Relaxed crystal structures

Be2GeS4 (I-4), relaxed in r2SCAN+rVV10:
{"group": "I-4", "cell": {"a": 4.932, "c": 9.943}, "sites": [["Ge", "2a", 0, 0, 0], ["Be", "2b", 0, 0, 0.5], ["Be", "2c", 0, 0.5, 0.25], ["S", "8g", 0.2587, 0.26, 0.1309]]}

Be2GeS4 (I-42m), relaxed in r2SCAN+rVV10:
{"group": "I-42m", "cell": {"a": 4.98, "c": 9.8}, "sites": [["Be", "4d", 0, 0.5, 0.25], ["Ge", "2a", 0, 0, 0], ["S", "8i", 0.2414, 0.2414, 0.3703]]}

GeIr2S3 (P21), relaxed in r2SCAN+rVV10:
{"group": "P2_1", "cell": {"a": 5.75, "b": 5.729, "c": 5.727, "beta": 92.94}, "sites": [["Ir", "2a", 0.2486, -0.0079, -0.0034], ["Ir", "2a", 0.7433, 0, 0.5024], ["Ge", "2a", 0.8727, 0.6135, 0.6156], ["S", "2a", 0.6315, 0.3824, 0.3867], ["S", "2a", 0.1341, 0.6141, 0.124], ["S", "2a", 0.364, 0.3783, 0.8777]]}

GeSiB5 (C2), relaxed in r2SCAN+rVV10:
{"group": "C2", "cell": {"a": 9.419, "b": 6.464, "c": 5.455, "beta": 115.44}, "sites": [["B", "4c", 0.0019, 0.99, 0.6624], ["Si", "4c", 0.1787, 0.164, 0.9824], ["B", "4c", 0.1468, 0.8499, 0.9842], ["B", "4c", 0.1756, -0.0084, 0.2928], ["B", "4c", 0.9471, 0.2215, 0.8033], ["B", "4c", 0.9498, 0.7707, 0.8147], ["Ge", "4c", 0.403, -0.0015, 0.5974]]}

GeSiB5 (C2), relaxed in r2SCAN+rVV10:
{"group": "C2", "cell": {"a": 9.549, "b": 6.451, "c": 5.48, "beta": 116.13}, "sites": [["B", "4c", -0.0024, 0.9864, 0.6577], ["Ge", "4c", 0.1798, 0.1694, 0.9806], ["B", "4c", 0.1421, 0.8489, 0.9863], ["B", "4c", 0.1782, 0.99, 0.3015], ["B", "4c", 0.9431, 0.2258, 0.7906], ["B", "4c", 0.9486, 0.7663, 0.8113], ["Si", "4c", 0.4046, 0.9982, 0.593]]}

GeSiB5 (Cm), relaxed in r2SCAN+rVV10:
{"group": "Cm", "cell": {"a": 9.408, "b": 6.475, "c": 5.453, "beta": 115.29}, "sites": [["Si", "4b", 0.18, 0.1797, 0.985], ["B", "4b", 0.8557, 0.1358, 0.02], ["B", "2a", -0.003, 0, 0.6525], ["B", "2a", -0.0068, 0, 0.3284], ["B", "2a", 0.1773, 0, 0.302], ["B", "2a", 0.8248, 0, 0.7159], ["B", "4b", 0.9459, 0.2245, 0.813], ["B", "4b", 0.0489, 0.225, 0.1943], ["Ge", "2a", 0.4023, 0, 0.6058], ["Ge", "2a", 0.5966, 0, 0.4087]]}

GeSiB5 (C2/m), relaxed in r2SCAN+rVV10:
{"group": "C2/m", "cell": {"a": 9.41, "b": 6.474, "c": 10.905, "beta": 115.28}, "sites": [["Si", "8j", 0.181, 0.1803, 0.2429], ["B", "8j", 0.8569, 0.1356, 0.2605], ["B", "4i", 0.0018, 0, 0.0798], ["B", "4i", 0.9974, 0, 0.4175], ["B", "4i", 0.1792, 0, 0.4016], ["B", "4i", 0.827, 0, 0.1086], ["B", "8j", 0.9463, 0.2254, 0.1556], ["B", "8j", 0.0494, 0.2242, 0.3463], ["Ge", "4i", 0.4, 0, 0.0472], ["Ge", "4i", 0.5944, 0, 0.449]]}
